Relaxed crystal structures

ErNi2Sn (P63/mmc), relaxed in r2SCAN:
{"group": "P6_3/mmc", "cell": {"a": 4.304, "c": 8.524}, "sites": [["Er", "2c", "1/3", "2/3", 0.25], ["Sn", "2a", 0, 0, 0], ["Ni", "4f", "1/3", "2/3", 0.5836]]}

ErNiBi (F-43m), relaxed in LDA:
{"group": "F-43m", "cell": {"a": 6.27}, "sites": [["Er", "4a", 0, 0, 0], ["Bi", "4b", 0.5, 0.5, 0.5], ["Ni", "4c", 0.25, 0.25, 0.25]]}

Er2NiBi2 (P-4m2), relaxed in LDA:
{"group": "P-4m2", "cell": {"a": 4.379, "c": 6.256}, "sites": [["Ni", "1a", 0, 0, 0], ["Er", "2g", 0, 0.5, 0.2608], ["Bi", "2g", 0, 0.5, 0.7548]]}

Er2NiSn6 (Amm2), relaxed in r2SCAN:
{"group": "Amm2", "cell": {"a": 4.353, "b": 4.358, "c": 23.046}, "sites": [["Er", "2a", 0, 0, 0.164], ["Er", "2a", 0, 0, 0.8258], ["Ni", "2b", 0.5, 0, 0.3814], ["Sn", "2a", 0, 0, 0.4366], ["Sn", "2a", 0, 0, 0.5614], ["Sn", "2b", 0.5, 0, 0.062], ["Sn", "2b", 0.5, 0, 0.9365], ["Sn", "2b", 0.5, 0, 0.2763], ["Sn", "2b", 0.5, 0, 0.6943]]}

Er2NiSn6 (Cmmm), relaxed in LDA:
{"group": "Cmmm", "cell": {"a": 4.249, "b": 22.02, "c": 4.289}, "sites": [["Er", "4i", 0, 0.1776, 0], ["Ni", "2c", 0.5, 0, 0.5], ["Sn", "4i", 0, 0.4298, 0], ["Sn", "4j", 0, 0.0707, 0.5], ["Sn", "4j", 0, 0.2951, 0.5]]}

ErNi2As2 (I4/mmm), relaxed in LDA:
{"group": "I4/mmm", "cell": {"a": 3.918, "c": 9.683}, "sites": [["Er", "2a", 0, 0, 0], ["Ni", "4d", 0, 0.5, 0.25], ["As", "4e", 0, 0, 0.3724]]}

ErNi2Sn2 (P4/nmm), relaxed in r2SCAN:
{"group": "P4/nmm", "origin": 2, "cell": {"a": 4.314, "c": 10.119}, "sites": [["Er", "2c", 0.25, 0.25, 0.2654], ["Ni", "2b", 0.75, 0.25, 0.5], ["Ni", "2c", 0.25, 0.25, 0.8687], ["Sn", "2a", 0.75, 0.25, 0], ["Sn", "2c", 0.25, 0.25, 0.6274]]}

ErNi2Sn2 (P21/m), relaxed in r2SCAN:
{"group": "P2_1/m", "cell": {"a": 4.4, "b": 4.302, "c": 9.969, "beta": 92.98}, "sites": [["Er", "2e", 0.2302, 0.25, 0.2356], ["Ni", "2e", 0.2665, 0.25, 0.6315], ["Ni", "2e", 0.8164, 0.25, 0.0001], ["Sn", "2e", 0.2955, 0.25, 0.8782], ["Sn", "2e", 0.7515, 0.25, 0.5023]]}
